Ru4CoAl3 (P4/mmm)

Ru4CoAl3 was built from Ru4FeAl3 (P4/mmm; itself a constructed crystal) by replacing Fe by Co.

Method
We optimised the atoms and lattice with plane-wave PBEsol in Quantum ESPRESSO, keeping the symmetry. For comparison we relaxed it with the machine-learned potential MACE-MPA-0.

Computing times, on virtual CPUs of a shared AMD EPYC server
Method | k-points | One run
PBEsol (Quantum ESPRESSO) | 5×5×5 | 5.7 min on 8 CPUs
MACE-MPA-0 | n/a | under 1 s on 1 CPU
PBEsol+DMFT (w2dynamics) | 10×10×8 | not given
One run is the wall time to compute the 16-atom cell from scratch, at fixed geometry with those k-points, plus any analysis of its bands, orbitals and charges, which differs between methods. DMFT's k-points and times are for primitive cells, which can have fewer atoms, and one run covers its bands and all the iterations of its loop.

The density of states is a broadened average over interpolated bands, and can be 20% or more from the value at the Fermi level itself. Bulk Ru4CoAl3 was computed with one antiparallel order, which can lower its symmetry. At its relaxed geometry under PBEsol, the parallel order ends about 20 meV per magnetic atom lower, so the moment, gap and stability given are not the ground state's.

Properties
Property | Method and value
Formation energy (eV/atom) | PBEsol gives −0.381, MACE-MPA-0 gives −0.428
Volume per atom (Å³) | PBEsol gives 12.83, MACE-MPA-0 gives 13.34
Bulk modulus (GPa) | MACE-MPA-0 gives 214
Density of states within 0.4 eV of E_F (states/eV per atom) | PBEsol gives 0.91

It has no band gap in PBEsol, and the states at the Fermi level are mainly Ru d and Co d. Dynamical mean-field theory (PBEsol+DMFT in w2dynamics; U = 7.3 eV and J = 0.88 eV on Co d; U = 4.7 eV and J = 0.62 eV on Ru d) describes the paramagnet at 600 K. Such results depend on U and J. The paramagnet is a Fermi liquid. It has a mass enhancement of 1.7 and unscreened d moments of up to 0.9 μB.

Stability
At 0 K, MACE-MPA-0 finds no imaginary vibration in a supercell of 64 atoms.

Structure
The crystal is tetragonal, P4/mmm (No. 123), with a = 4.157 Å, c = 5.938 Å. Its sites are Al 1b (0, 0, 1/2), 1c (1/2, 1/2, 0), 1d (1/2, 1/2, 1/2); Co 1a (0, 0, 0); Ru 4i (0, 1/2, 0.245).